Relaxed point defects in SmSrInS3Se (Pnma)

Each is one defect in a periodic cell, named by the atoms that it adds and removes. Nearby atoms may have rearranged, and its site needn't be the most stable one. Unless it was free, the lattice is the bulk crystal's, which may come from another functional.

S in place of one Sm atom (In12S37Se12Sm11Sr12, charge +2, atomic moments summing to 0.7 μB), loosely relaxed in r2SCAN+rVV10:
84
Lattice="11.6251 0 0 0 11.8292 0 0 0 14.6277" pbc="T T T"
Se 1.601 3.106 0.028
Se 1.646 7.024 0.147
Se 2.645 11.213 0.695
S 4.863 3.065 1.385
S 4.883 6.89 1.409
S 4.737 10.809 1.352
In 10.885 3.049 1.536
Sr 7.067 4.919 1.484
Sr 7.079 8.828 1.467
Sr 6.855 1.059 1.625
In 10.949 6.908 1.63
In 10.791 10.744 1.717
Sm 3.097 4.906 2.202
Sm 3.182 8.848 2.496
S 2.445 1.634 2.682
S 0.257 4.929 2.914
S 8.731 6.913 2.944
S 0.312 8.931 2.917
S 0.451 1.134 2.982
S 8.746 2.886 2.952
S 8.64 10.878 2.989
S 2.893 2.945 4.335
S 6.08 4.878 4.338
S 6.009 8.856 4.265
S 6.089 0.961 4.429
S 2.883 6.793 4.392
S 2.92 10.745 4.53
Sm 8.906 4.894 4.998
Sm 8.833 0.971 5.133
Sm 8.845 8.847 5.056
In 5.141 6.872 5.615
In 5.277 2.923 5.728
In 5.119 10.802 5.683
Sr 1.172 4.9 5.791
Sr 1.222 8.814 5.834
Sr 1.299 0.916 5.869
S 10.712 2.897 5.869
S 10.668 6.884 5.862
S 10.679 10.837 5.866
Se 7.477 6.881 7.063
Se 7.47 10.778 7.112
Se 7.575 2.947 7.157
Se 4.128 4.81 7.474
Se 4.129 8.773 7.547
Se 4.146 1.008 7.562
S 0.925 0.986 8.744
S 0.932 4.924 8.691
S 0.913 8.861 8.728
Sr 10.377 2.95 8.776
Sr 10.354 6.898 8.762
Sr 10.388 10.83 8.805
In 6.5 0.96 8.993
In 6.452 4.915 8.967
In 6.488 8.832 8.974
Sm 2.756 2.96 9.552
Sm 2.723 6.893 9.578
Sm 2.724 10.827 9.562
S 8.697 4.95 10.19
S 5.544 10.822 10.249
S 8.736 0.938 10.263
S 5.562 6.874 10.302
S 8.725 8.877 10.259
S 5.641 2.937 10.354
S 2.917 0.984 11.637
S 11.186 3.005 11.623
S 2.896 4.911 11.623
S 11.284 6.837 11.581
S 2.904 8.877 11.654
S 11.441 10.825 11.691
Sm 8.355 3.01 12.182
Sm 8.451 6.879 12.265
Sm 8.574 10.82 12.346
In 0.672 1.126 12.765
In 0.646 8.73 12.826
In 0.646 4.946 12.914
Sr 4.658 10.85 13.003
Sr 4.512 6.905 13.139
Sr 4.529 2.934 13.167
S 6.67 4.956 13.192
S 6.756 8.863 13.21
S 6.854 0.968 13.333
Se 9.841 4.929 14.373
Se 9.979 8.89 14.406
Se 10.264 0.796 14.555

S in place of one Sm atom (In12S37Se12Sm11Sr12, charge -2, atomic moments summing to 0.7 μB), loosely relaxed in r2SCAN+rVV10:
84
Lattice="11.6251 0 0 0 11.8292 0 0 0 14.6277" pbc="T T T"
Se 1.587 3.01 0.088
Se 1.666 6.834 0.274
S 4.889 3.148 1.363
S 4.841 10.755 1.383
In 10.925 3.024 1.53
Sr 7.049 4.977 1.485
S 4.839 6.96 1.469
Sr 7.007 8.891 1.504
In 10.8 10.705 1.501
Sr 6.762 1.02 1.61
In 10.977 6.886 1.665
Sm 3.094 4.879 2.301
Sm 2.996 9.038 2.272
S 2.243 0.371 2.47
S 0.282 0.846 2.803
S 8.763 2.887 2.927
S 8.676 10.905 2.949
S 0.184 4.892 3.032
S 8.745 6.915 2.951
S 0.157 8.899 3.031
S 6.22 4.962 4.379
S 2.954 6.941 4.368
S 6.232 8.879 4.409
S 6.169 1.011 4.467
S 2.987 3.132 4.495
S 3.051 10.687 4.599
Sm 9.027 4.911 4.956
Sm 9.024 8.893 4.966
Sm 8.918 0.992 5.077
In 5.182 3.019 5.634
In 5.198 6.918 5.612
Sr 1.423 1.013 5.671
In 5.284 10.838 5.707
Sr 1.308 4.974 5.844
S 10.779 2.913 5.883
Sr 1.273 8.844 5.854
S 10.785 10.894 5.874
S 10.731 6.895 5.95
Se 7.56 3.009 7.128
Se 7.603 10.844 7.148
Se 7.536 6.934 7.16
Se 4.195 1 7.605
Se 4.181 4.982 7.588
Se 4.179 8.873 7.594
S 0.981 0.994 8.621
S 0.948 4.944 8.731
S 0.943 8.863 8.736
Sr 10.402 2.957 8.795
Sr 10.397 10.864 8.78
Sr 10.389 6.904 8.853
In 6.509 1.02 9.006
In 6.526 4.961 8.998
In 6.522 8.858 9.018
Sm 2.76 2.962 9.578
Sm 2.793 6.902 9.592
Sm 2.772 10.856 9.558
S 8.725 1.006 10.267
S 5.592 2.987 10.335
S 8.751 4.921 10.282
S 8.753 8.886 10.283
S 5.617 10.856 10.335
S 5.637 6.905 10.387
S 2.868 0.987 11.634
S 11.3 2.951 11.608
S 2.9 4.939 11.644
S 2.914 8.868 11.601
S 11.241 10.88 11.572
S 11.304 6.866 11.705
Sm 8.47 2.965 12.343
Sm 8.411 6.909 12.314
Sm 8.43 10.862 12.317
In 0.593 8.896 12.817
In 0.611 0.975 12.934
In 0.658 4.87 12.979
Sr 4.504 2.959 13.169
S 6.673 4.949 13.199
Sr 4.479 6.911 13.197
S 6.65 8.885 13.202
Sr 4.481 10.861 13.17
S 6.68 1.001 13.269
Se 9.877 0.974 14.368
Se 9.835 4.922 14.416
Se 9.792 8.796 14.416
Se 1.498 10.581 14.59

S in place of one In atom (In11S37Se12Sm12Sr12, charge +1), loosely relaxed in r2SCAN+rVV10:
84
Lattice="11.6251 0 0 0 11.8292 0 0 0 14.6277" pbc="T T T"
Se 1.69 3.02 0.286
Se 1.677 6.896 0.276
Se 1.686 10.774 0.283
S 4.859 2.949 1.414
S 4.864 6.897 1.408
S 4.858 10.847 1.412
Sr 7.026 4.918 1.503
Sr 7.027 8.878 1.503
Sr 6.979 0.982 1.577
In 11.011 3.02 1.685
In 10.947 6.894 1.678
In 11.013 10.767 1.692
Sm 3.037 0.983 2.257
Sm 3.082 4.919 2.312
Sm 3.083 8.874 2.313
S 8.741 2.944 2.882
S 8.707 6.898 2.905
S 8.742 10.852 2.882
S 0.197 0.981 2.955
S 0.22 4.964 3.048
S 0.223 8.823 3.048
S 6.1 4.926 4.342
S 6.096 8.867 4.344
S 6.105 0.986 4.381
S 2.912 2.95 4.359
S 2.92 6.898 4.39
S 2.911 10.849 4.358
Sm 8.942 0.98 4.981
Sm 8.948 4.929 4.989
Sm 8.944 8.866 4.989
In 5.148 2.972 5.65
In 5.148 10.829 5.647
In 5.16 6.896 5.658
Sr 1.264 0.983 5.779
S 10.711 2.948 5.876
Sr 1.276 4.922 5.852
S 10.708 6.899 5.937
Sr 1.278 8.873 5.852
S 10.713 10.842 5.875
Se 7.512 2.979 7.112
Se 7.506 6.907 7.12
Se 7.514 10.825 7.107
Se 4.141 0.984 7.532
Se 4.12 4.92 7.544
Se 4.123 8.876 7.54
S 0.927 0.984 8.662
Sr 10.347 2.93 8.75
Sr 10.348 10.868 8.749
S 0.902 4.89 8.776
Sr 10.384 6.897 8.84
S 0.902 8.906 8.776
In 6.481 0.984 8.952
In 6.506 4.925 8.98
In 6.51 8.873 8.98
Sm 2.743 2.929 9.588
Sm 2.7 6.899 9.62
Sm 2.744 10.867 9.584
S 8.706 0.984 10.246
S 5.601 2.956 10.328
S 8.778 4.911 10.297
S 5.573 6.899 10.298
S 8.782 8.884 10.296
S 5.604 10.842 10.328
S 2.849 0.981 11.62
S 11.468 2.705 11.639
S 11.465 11.097 11.644
S 2.887 4.912 11.686
S 11.424 6.899 11.688
S 2.888 8.885 11.684
Sm 8.437 2.946 12.294
Sm 8.539 6.9 12.348
Sm 8.435 10.852 12.292
S 0.401 0.983 12.738
Sr 4.507 2.936 13.135
In 0.748 4.94 13.082
Sr 4.565 6.898 13.124
In 0.75 8.854 13.085
Sr 4.511 10.859 13.135
S 6.722 4.93 13.231
S 6.721 8.866 13.232
S 6.735 0.984 13.305
Se 9.958 0.985 14.064
Se 9.966 4.874 14.335
Se 9.965 8.925 14.334

Se in place of one Sr atom (In12S36Se13Sm12Sr11, charge +2), loosely relaxed in r2SCAN+rVV10:
84
Lattice="11.6251 0 0 0 11.8292 0 0 0 14.6277" pbc="T T T"
Se 1.649 2.936 0.301
Se 1.628 6.9 0.264
Se 1.648 10.862 0.303
S 4.882 2.979 1.396
S 4.838 6.901 1.422
S 4.883 10.824 1.394
Sr 7.064 0.987 1.471
Sr 7.022 4.93 1.49
Sr 7.022 8.871 1.489
In 10.862 3.07 1.593
In 10.861 10.731 1.589
In 10.928 6.901 1.691
Sm 3.206 0.985 2.347
Sm 3.058 4.92 2.306
Sm 3.058 8.882 2.309
S 8.649 6.902 2.948
S 0.353 0.985 3.026
S 8.703 2.944 2.985
S 8.703 10.862 2.984
S 0.151 4.916 3.068
S 0.148 8.885 3.068
S 5.954 0.985 4.273
S 6.059 4.898 4.339
S 6.058 8.894 4.337
S 2.83 2.912 4.39
S 2.889 6.902 4.379
S 2.837 10.89 4.391
Sm 8.934 4.967 4.942
Sm 8.936 8.84 4.938
Sm 8.664 0.988 5.062
Se 0.72 0.992 5.263
In 5.153 6.896 5.624
In 5.101 2.958 5.66
In 5.107 10.837 5.658
S 10.808 2.648 5.894
Sr 1.306 4.896 5.854
S 10.73 6.904 5.92
Sr 1.308 8.91 5.855
S 10.814 11.16 5.895
Se 7.745 3.058 7.033
Se 7.744 10.741 7.026
Se 7.499 6.901 7.075
Se 4.409 0.98 7.526
Se 4.174 4.895 7.522
Se 4.17 8.894 7.524
S 1.102 0.984 8.491
S 0.952 4.925 8.729
S 0.95 8.878 8.731
Sr 10.389 6.9 8.821
Sr 10.479 2.915 8.866
Sr 10.476 10.884 8.863
In 6.533 4.957 8.96
In 6.531 8.84 8.961
In 6.544 0.984 9.072
Sm 2.787 10.853 9.549
Sm 2.783 2.948 9.551
Sm 2.732 6.902 9.628
S 8.762 0.984 10.266
S 5.626 2.994 10.306
S 8.752 4.917 10.255
S 5.572 6.9 10.297
S 8.752 8.879 10.255
S 5.631 10.804 10.309
S 2.89 0.984 11.643
S 11.318 2.928 11.717
S 2.882 4.911 11.679
S 11.335 6.901 11.665
S 2.88 8.886 11.681
S 11.315 10.877 11.714
Sm 8.472 2.986 12.31
Sm 8.475 6.899 12.298
Sm 8.471 10.812 12.307
In 0.643 8.871 12.949
In 0.687 0.985 13.004
In 0.646 4.933 12.953
Sr 4.542 2.951 13.117
Sr 4.526 6.898 13.137
Sr 4.542 10.847 13.116
S 6.744 0.984 13.212
S 6.706 4.936 13.22
S 6.704 8.861 13.219
Se 9.9 4.953 14.418
Se 9.899 8.847 14.42
Se 9.978 0.989 14.586

Se in place of one Sr atom (In12S36Se13Sm12Sr11, charge -2), loosely relaxed in r2SCAN+rVV10:
84
Lattice="11.6251 0 0 0 11.8292 0 0 0 14.6277" pbc="T T T"
Se 1.678 2.951 0.177
Se 1.686 6.907 0.162
Se 1.676 10.867 0.182
S 4.886 2.948 1.391
S 4.885 6.906 1.377
S 4.874 10.88 1.386
Sr 7.064 0.991 1.49
Sr 7.064 4.93 1.491
Sr 7.06 8.875 1.48
In 10.967 2.918 1.675
In 10.983 6.917 1.656
In 10.971 10.867 1.684
Sm 3.135 4.923 2.339
Sm 3.042 1.004 2.378
Sm 3.162 8.895 2.37
S 8.718 2.976 2.907
S 0.295 4.922 2.924
S 8.74 6.894 2.895
S 0.335 8.883 2.93
S 8.704 10.818 2.886
S 0.202 0.981 3.041
S 6.172 0.999 4.342
S 2.934 2.959 4.346
S 6.05 4.957 4.305
S 5.975 8.883 4.283
S 2.855 6.911 4.394
S 2.931 10.905 4.39
Sm 9.03 0.966 4.956
Sm 8.918 4.908 5.03
Sm 8.8 8.82 5.033
In 5.153 2.954 5.6
In 5.106 6.911 5.635
In 5.148 10.897 5.657
Sr 1.232 4.805 5.795
Sr 1.196 9.038 5.841
S 10.479 10.702 5.833
S 10.666 2.961 5.882
S 10.694 6.884 5.877
Se 1.609 0.25 6.767
Se 7.512 3.1 7.074
Se 7.467 6.907 7.08
Se 7.459 10.749 7.097
Se 4.092 4.95 7.539
Se 4.101 8.832 7.517
Se 4.386 1.059 7.633
Sr 10.316 3.012 8.745
S 0.909 4.924 8.711
S 0.88 8.843 8.75
Sr 10.369 10.827 8.741
S 0.905 1.035 8.779
Sr 10.355 6.905 8.783
In 6.545 1.019 9.043
In 6.473 4.942 8.951
In 6.465 8.901 8.969
Sm 2.783 10.88 9.396
Sm 2.791 3.02 9.575
Sm 2.695 6.924 9.562
S 8.763 0.992 10.251
S 8.715 4.951 10.271
S 5.553 6.915 10.28
S 8.717 8.881 10.264
S 5.562 10.838 10.329
S 5.607 3.028 10.373
S 2.896 1.003 11.604
S 11.355 2.941 11.595
S 2.896 4.938 11.648
S 11.345 6.893 11.629
S 2.891 8.897 11.611
S 11.318 10.851 11.633
Sm 8.498 2.977 12.325
Sm 8.523 6.912 12.336
Sm 8.51 10.847 12.33
In 0.67 0.979 12.934
In 0.648 4.92 12.942
In 0.669 8.875 12.919
Sr 4.528 2.964 13.131
Sr 4.532 6.926 13.093
Sr 4.508 10.861 13.1
S 6.713 0.991 13.207
S 6.714 4.958 13.232
S 6.714 8.884 13.217
Se 9.908 1.006 14.368
Se 9.918 4.913 14.36
Se 9.929 8.87 14.387

Se in place of one Sr atom (In12S36Se13Sm12Sr11, charge +1, atomic moments summing to 0.7 μB), relaxed in r2SCAN+rVV10:
84
Lattice="11.6251 0 0 0 11.8292 0 0 0 14.6277" pbc="T T T"
Se 1.652 6.883 0.225
Se 1.677 2.893 0.305
Se 1.672 10.832 0.268
S 4.919 2.96 1.393
S 4.881 6.892 1.407
S 4.926 10.812 1.358
Sr 7.093 0.989 1.477
Sr 7.056 4.93 1.496
Sr 7.07 8.871 1.492
In 10.9 3.056 1.623
In 10.889 10.735 1.583
In 10.963 6.891 1.692
Sm 3.099 8.852 2.273
Sm 3.259 0.96 2.375
Sm 3.128 4.898 2.353
S 8.705 6.892 2.945
S 0.401 0.936 3.022
S 8.719 2.973 2.974
S 0.264 4.92 3.009
S 0.194 8.888 3.045
S 8.741 10.896 2.99
S 5.98 0.98 4.276
S 5.996 4.892 4.324
S 6.136 8.845 4.339
S 3.005 10.76 4.314
S 2.853 2.891 4.4
S 2.878 6.898 4.381
Sm 8.963 8.868 4.924
Sm 8.848 4.992 5.047
Sm 8.707 1.098 5.083
Se 0.738 0.822 5.234
In 5.133 6.889 5.627
In 5.065 2.932 5.69
In 5.203 10.807 5.652
Sr 1.233 4.853 5.845
Sr 1.321 8.946 5.832
S 10.723 6.959 5.911
S 10.769 11.179 5.906
S 10.554 3.009 5.955
Se 7.739 10.742 7.026
Se 7.457 2.99 7.089
Se 7.482 6.871 7.104
Se 4.302 0.9 7.531
Se 4.185 8.875 7.516
Se 4.1 4.936 7.55
S 1.041 0.999 8.532
S 0.943 8.888 8.713
S 0.919 4.939 8.751
Sr 10.375 6.904 8.808
Sr 10.439 2.932 8.857
Sr 10.461 10.894 8.875
In 6.495 1.022 9.03
In 6.468 4.954 8.986
In 6.523 8.857 8.972
Sm 2.769 10.872 9.529
Sm 2.744 2.955 9.552
Sm 2.722 6.9 9.61
S 8.727 0.994 10.261
S 5.566 2.991 10.326
S 8.72 4.917 10.252
S 5.568 6.917 10.315
S 8.749 8.881 10.257
S 5.632 10.826 10.304
S 2.895 0.982 11.641
S 11.336 2.936 11.707
S 2.88 4.915 11.681
S 11.334 6.908 11.653
S 2.887 8.89 11.658
S 11.317 10.876 11.717
Sm 8.492 2.983 12.319
Sm 8.486 6.899 12.3
Sm 8.475 10.824 12.306
In 0.664 8.868 12.947
In 0.701 0.99 13.002
In 0.651 4.941 12.953
Sr 4.536 2.953 13.128
Sr 4.529 6.902 13.131
Sr 4.553 10.846 13.099
S 6.75 0.993 13.216
S 6.715 4.935 13.222
S 6.718 8.861 13.219
Se 9.916 4.938 14.417
Se 9.91 8.846 14.418
Se 9.99 0.982 14.573

Se in place of one Sr atom (In12S36Se13Sm12Sr11, charge -1, atomic moments summing to 0.7 μB), loosely relaxed in r2SCAN+rVV10:
84
Lattice="11.6251 0 0 0 11.8292 0 0 0 14.6277" pbc="T T T"
Se 1.672 2.953 0.174
Se 1.681 6.915 0.171
Se 1.672 10.866 0.188
S 4.883 2.96 1.383
S 4.886 6.919 1.382
S 4.87 10.873 1.396
Sr 7.057 0.998 1.503
Sr 7.064 4.941 1.487
Sr 7.062 8.886 1.492
In 10.965 2.933 1.684
In 10.981 6.927 1.663
In 10.974 10.881 1.689
Sm 3.122 4.932 2.313
Sm 3.12 8.89 2.321
Sm 3.04 1.015 2.352
S 8.714 2.99 2.92
S 0.29 4.937 2.931
S 8.741 6.909 2.917
S 8.72 10.836 2.922
S 0.204 0.997 3.048
S 0.297 8.895 2.967
S 2.923 2.968 4.326
S 6.073 4.963 4.306
S 6.062 8.87 4.31
S 6.168 0.996 4.35
S 2.885 6.92 4.374
S 2.94 10.903 4.372
Sm 9.049 1.005 4.97
Sm 8.91 4.937 5.032
Sm 8.901 8.867 5.018
In 5.132 2.97 5.563
In 5.125 6.91 5.634
In 5.177 10.863 5.614
Sr 1.243 4.822 5.79
Sr 1.254 8.987 5.841
S 10.651 3.009 5.904
S 10.716 6.909 5.885
S 10.621 10.804 5.919
Se 1.661 0.276 6.671
Se 7.449 3.012 7.101
Se 7.492 6.922 7.087
Se 7.488 10.83 7.11
Se 4.094 4.96 7.521
Se 4.122 8.869 7.504
Se 4.207 1.042 7.556
S 0.893 1 8.707
S 0.904 4.919 8.708
S 0.885 8.835 8.742
Sr 10.298 3 8.758
Sr 10.349 6.886 8.792
Sr 10.321 10.796 8.8
In 6.521 0.996 9.007
In 6.464 4.932 8.953
In 6.473 8.882 8.967
Sm 2.745 10.826 9.451
Sm 2.751 3.013 9.587
Sm 2.697 6.901 9.568
S 8.739 0.987 10.269
S 5.55 2.982 10.312
S 8.695 4.935 10.276
S 5.539 6.906 10.273
S 8.701 8.856 10.282
S 5.546 10.84 10.295
S 2.881 0.983 11.594
S 11.373 2.933 11.581
S 11.347 6.891 11.633
S 2.892 8.885 11.619
S 11.328 10.847 11.636
S 2.895 4.935 11.653
Sm 8.522 2.964 12.345
Sm 8.522 6.899 12.349
Sm 8.512 10.842 12.351
In 0.665 0.98 12.944
In 0.645 4.914 12.938
In 0.664 8.87 12.929
Sr 4.529 2.95 13.116
Sr 4.538 6.914 13.098
Sr 4.518 10.854 13.103
S 6.715 0.988 13.212
S 6.713 4.933 13.217
S 6.714 8.877 13.221
Se 9.911 0.999 14.378
Se 9.925 4.912 14.372
Se 9.93 8.875 14.401

Se in place of one Sm atom (In12S36Se13Sm11Sr12, charge +1), relaxed in r2SCAN+rVV10:
84
Lattice="11.6251 0 0 0 11.8292 0 0 0 14.6277" pbc="T T T"
Se 1.634 3.034 0.122
Se 1.636 10.773 0.125
Se 1.706 6.907 0.265
Sr 7.311 0.983 1.363
S 4.935 2.798 1.444
S 4.868 6.898 1.414
Sr 7.087 4.955 1.524
Sr 7.091 8.837 1.526
S 4.932 10.989 1.45
In 10.957 6.895 1.633
In 10.99 2.948 1.671
In 10.99 10.839 1.671
Sm 3.029 4.907 2.251
Sm 3.025 8.878 2.254
Se 4.111 0.968 2.796
S 8.701 2.994 2.947
S 8.7 10.802 2.948
S 0.246 4.927 2.995
S 8.737 6.895 2.976
S 0.243 8.861 3
S 11.622 0.979 3.111
S 5.849 0.983 4.192
S 2.991 2.971 4.338
S 6.104 4.928 4.337
S 2.914 6.897 4.31
S 6.106 8.87 4.34
S 2.997 10.827 4.338
Sm 9.208 0.982 4.89
Sm 8.943 4.916 5.023
Sm 8.948 8.875 5.02
In 5.161 6.9 5.594
Sr 1.334 0.983 5.748
In 5.099 3.092 5.781
Sr 1.279 4.953 5.815
Sr 1.278 8.837 5.817
In 5.105 10.706 5.79
S 10.785 2.986 5.92
S 10.706 6.896 5.941
S 10.786 10.807 5.921
Se 7.513 2.852 6.951
Se 7.521 10.928 6.96
Se 7.473 6.892 7.148
Se 4.145 0.975 7.47
Se 4.111 4.959 7.537
Se 4.11 8.829 7.531
S 0.928 0.986 8.659
S 0.906 4.935 8.713
S 0.908 8.868 8.713
Sr 10.363 2.952 8.807
Sr 10.365 10.848 8.809
Sr 10.368 6.9 8.852
In 6.497 0.985 8.951
In 6.469 4.974 9.017
In 6.473 8.833 9.012
Sm 2.683 2.965 9.584
Sm 2.67 6.901 9.647
Sm 2.685 10.837 9.582
S 8.7 0.984 10.247
S 5.538 2.96 10.235
S 5.537 10.84 10.237
S 8.699 4.926 10.279
S 5.517 6.905 10.337
S 8.698 8.87 10.281
S 2.9 0.984 11.614
S 11.331 2.938 11.606
S 11.329 10.868 11.61
S 2.886 4.915 11.653
S 11.364 6.904 11.715
S 2.887 8.884 11.654
Sm 8.52 2.955 12.328
Sm 8.521 10.843 12.33
Sm 8.482 6.898 12.375
In 0.684 0.987 12.932
In 0.639 4.871 12.972
In 0.643 8.934 12.976
Sr 4.515 2.924 13.095
Sr 4.503 6.899 13.135
Sr 4.516 10.874 13.093
S 6.714 0.983 13.17
S 6.667 4.891 13.255
S 6.674 8.905 13.262
Se 9.95 0.998 14.375
Se 9.869 4.953 14.428
Se 9.876 8.867 14.436

Se in place of one Sm atom (In12S36Se13Sm11Sr12, charge -1), loosely relaxed in r2SCAN+rVV10:
84
Lattice="11.6251 0 0 0 11.8292 0 0 0 14.6277" pbc="T T T"
Se 1.558 3.056 0.091
Se 1.559 10.739 0.09
Se 1.679 6.9 0.249
S 4.818 2.852 1.385
S 4.84 6.903 1.401
S 4.815 10.95 1.386
Sr 7.04 4.949 1.526
Sr 7.04 8.856 1.526
Sr 7.094 0.989 1.562
In 10.937 6.896 1.629
In 10.946 2.953 1.668
In 10.945 10.847 1.665
Sm 3.011 4.891 2.254
Sm 3.006 8.91 2.252
Se 3.768 0.981 2.492
S 8.699 3.033 2.947
S 8.698 10.772 2.944
S 0.234 4.929 2.995
S 8.725 6.901 2.972
S 0.229 8.866 2.995
S 11.567 0.985 3.109
S 3.014 2.965 4.315
S 2.929 6.904 4.311
S 3.018 10.842 4.313
S 6.137 4.947 4.359
S 6.142 8.857 4.361
S 6.397 0.988 4.489
Sm 9.171 0.985 4.898
Sm 8.965 4.937 5.034
Sm 8.97 8.864 5.032
In 5.23 2.94 5.612
In 5.161 6.904 5.643
In 5.235 10.866 5.611
Sr 1.349 0.986 5.701
Sr 1.316 4.935 5.806
Sr 1.315 8.866 5.808
S 10.787 2.992 5.927
S 10.752 6.9 5.942
S 10.788 10.809 5.929
Se 7.539 6.906 7.115
Se 7.541 3.025 7.178
Se 7.545 10.791 7.175
Se 4.172 0.986 7.486
Se 4.126 4.935 7.506
Se 4.127 8.865 7.503
S 0.939 0.985 8.635
S 0.913 4.937 8.709
S 0.915 8.865 8.711
Sr 10.358 2.955 8.821
Sr 10.358 10.846 8.822
Sr 10.362 6.9 8.861
In 6.49 0.987 8.974
In 6.506 4.917 8.982
In 6.508 8.887 8.979
Sm 2.717 2.963 9.545
Sm 2.72 10.84 9.544
Sm 2.732 6.9 9.561
S 8.687 0.986 10.294
S 5.527 2.955 10.291
S 8.711 4.933 10.333
S 5.566 6.903 10.284
S 8.71 8.866 10.332
S 5.53 10.849 10.291
S 2.837 0.984 11.606
S 11.267 2.935 11.628
S 2.864 4.927 11.615
S 2.866 8.873 11.614
S 11.267 10.869 11.627
S 11.317 6.902 11.725
Sm 8.463 2.952 12.364
Sm 8.446 6.901 12.385
Sm 8.463 10.851 12.363
In 0.613 8.925 12.949
In 0.614 0.986 12.952
In 0.612 4.875 12.952
Sr 4.463 2.928 13.091
Sr 4.473 6.901 13.109
Sr 4.463 10.873 13.09
S 6.664 0.985 13.261
S 6.622 4.906 13.256
S 6.626 8.896 13.258
Se 9.863 0.988 14.407
Se 9.82 4.955 14.433
Se 9.824 8.844 14.442

Se in place of one Sm atom (In12S36Se13Sm11Sr12, charge -3), loosely relaxed in r2SCAN+rVV10:
84
Lattice="11.6251 0 0 0 11.8292 0 0 0 14.6277" pbc="T T T"
Se 1.519 3.038 0.126
Se 1.499 10.687 0.108
Se 1.665 6.869 0.28
Se 4.064 0.873 1.26
S 4.87 3.36 1.308
S 4.834 10.478 1.318
Sr 6.916 1.027 1.547
Sr 7.075 5.038 1.485
S 4.843 6.946 1.497
Sr 7.088 8.809 1.489
In 10.943 6.903 1.648
In 10.911 2.969 1.675
In 10.908 10.859 1.675
Sm 3.027 4.92 2.327
Sm 2.966 8.879 2.332
S 8.646 3.025 2.928
S 8.641 10.811 2.92
S 0.165 4.934 3.046
S 8.744 6.913 2.999
S 11.526 0.996 3.11
S 0.142 8.879 3.056
S 6.256 0.993 4.421
S 2.991 3.076 4.428
S 6.191 4.983 4.397
S 2.933 6.909 4.405
S 6.205 8.844 4.406
S 2.989 10.725 4.428
Sm 9.093 0.993 4.892
Sm 8.999 4.928 5.012
Sm 9.008 8.889 5.009
Sr 1.413 0.989 5.615
In 5.196 2.974 5.573
In 5.195 10.848 5.58
In 5.187 6.913 5.672
S 10.778 2.969 5.925
Sr 1.317 4.94 5.861
Sr 1.315 8.867 5.872
S 10.784 10.844 5.923
S 10.751 6.905 5.976
Se 7.531 3.001 7.134
Se 7.539 10.821 7.139
Se 7.561 6.913 7.162
Se 4.181 0.98 7.542
Se 4.149 4.97 7.606
Se 4.152 8.826 7.595
S 0.973 0.977 8.601
Sr 10.387 2.934 8.808
S 0.933 4.93 8.754
S 0.934 8.858 8.759
Sr 10.384 10.853 8.808
Sr 10.387 6.895 8.874
In 6.509 0.98 8.96
In 6.515 4.924 9.002
In 6.521 8.875 8.999
Sm 2.75 2.949 9.57
Sm 2.77 6.892 9.627
Sm 2.752 10.841 9.57
S 8.719 0.98 10.266
S 5.572 2.942 10.315
S 8.75 4.91 10.291
S 8.75 8.875 10.295
S 5.574 10.849 10.318
S 5.626 6.901 10.364
S 2.843 0.978 11.617
S 11.296 2.915 11.622
S 11.294 10.866 11.623
S 2.905 4.908 11.666
S 11.35 6.878 11.721
S 2.905 8.87 11.661
Sm 8.448 6.897 12.347
Sm 8.49 10.842 12.349
Sm 8.491 2.953 12.352
In 0.627 0.976 13.009
In 0.632 4.852 12.976
In 0.618 8.906 12.95
S 6.736 0.98 13.207
Sr 4.502 2.876 13.173
S 6.678 4.93 13.188
Sr 4.497 6.892 13.212
S 6.674 8.874 13.198
Sr 4.495 10.907 13.154
Se 9.852 0.952 14.407
Se 9.828 4.936 14.425
Se 9.822 8.785 14.427

Se in place of one Sm atom (In12S36Se13Sm11Sr12, charge -2, atomic moments summing to 0.6 μB), loosely relaxed in r2SCAN+rVV10:
84
Lattice="11.6251 0 0 0 11.8292 0 0 0 14.6277" pbc="T T T"
Se 1.568 3.01 0.137
Se 1.548 10.708 0.122
Se 1.676 6.875 0.263
Se 3.798 0.9 1.19
S 4.914 3.193 1.377
S 4.881 10.666 1.395
Sr 7.09 5.02 1.497
S 4.849 6.934 1.457
Sr 7.095 8.815 1.496
Sr 6.978 1.018 1.553
In 10.958 6.896 1.65
In 10.923 2.958 1.682
In 10.913 10.849 1.677
Sm 3.037 4.906 2.346
Sm 2.995 8.892 2.352
S 8.657 3.026 2.935
S 8.648 10.799 2.929
S 0.205 4.927 3.027
S 8.751 6.91 2.987
S 0.185 8.873 3.032
S 11.52 0.985 3.117
S 6.237 0.989 4.396
S 2.983 3.069 4.426
S 6.16 4.976 4.377
S 2.927 6.905 4.385
S 6.168 8.846 4.377
S 2.984 10.729 4.426
Sm 9.082 0.991 4.902
Sm 8.972 4.929 5.03
Sm 8.979 8.88 5.025
Sr 1.397 0.986 5.629
In 5.19 2.963 5.581
In 5.191 10.852 5.587
In 5.177 6.911 5.673
S 10.765 2.973 5.925
Sr 1.305 4.938 5.858
Sr 1.303 8.864 5.865
S 10.766 10.833 5.924
S 10.741 6.901 5.96
Se 7.521 2.999 7.134
Se 7.553 6.909 7.143
Se 7.527 10.816 7.133
Se 4.178 0.982 7.543
Se 4.15 4.965 7.593
Se 4.15 8.825 7.589
S 0.967 0.982 8.61
Sr 10.387 2.939 8.815
S 0.933 4.93 8.752
S 0.932 8.862 8.756
Sr 10.385 10.855 8.814
Sr 10.384 6.896 8.866
In 6.507 0.983 8.963
In 6.513 4.922 8.998
In 6.516 8.876 8.995
Sm 2.752 2.949 9.561
Sm 2.767 6.894 9.61
Sm 2.752 10.846 9.559
S 8.715 0.982 10.28
S 5.576 2.945 10.32
S 8.744 4.913 10.298
S 8.743 8.877 10.3
S 5.577 10.849 10.319
S 5.628 6.9 10.354
S 2.854 0.979 11.615
S 11.301 2.928 11.639
S 11.299 10.862 11.637
S 2.902 4.91 11.661
S 11.342 6.884 11.714
S 2.904 8.873 11.655
Sm 8.459 6.897 12.345
Sm 8.49 2.952 12.353
Sm 8.489 10.844 12.354
In 0.635 8.896 12.947
In 0.633 0.979 12.985
In 0.649 4.872 12.972
Sr 4.498 10.891 13.136
S 6.712 0.98 13.247
Sr 4.504 2.898 13.15
S 6.684 4.923 13.221
Sr 4.507 6.894 13.17
S 6.677 8.878 13.226
Se 9.863 0.968 14.415
Se 9.865 4.93 14.43
Se 9.85 8.821 14.429
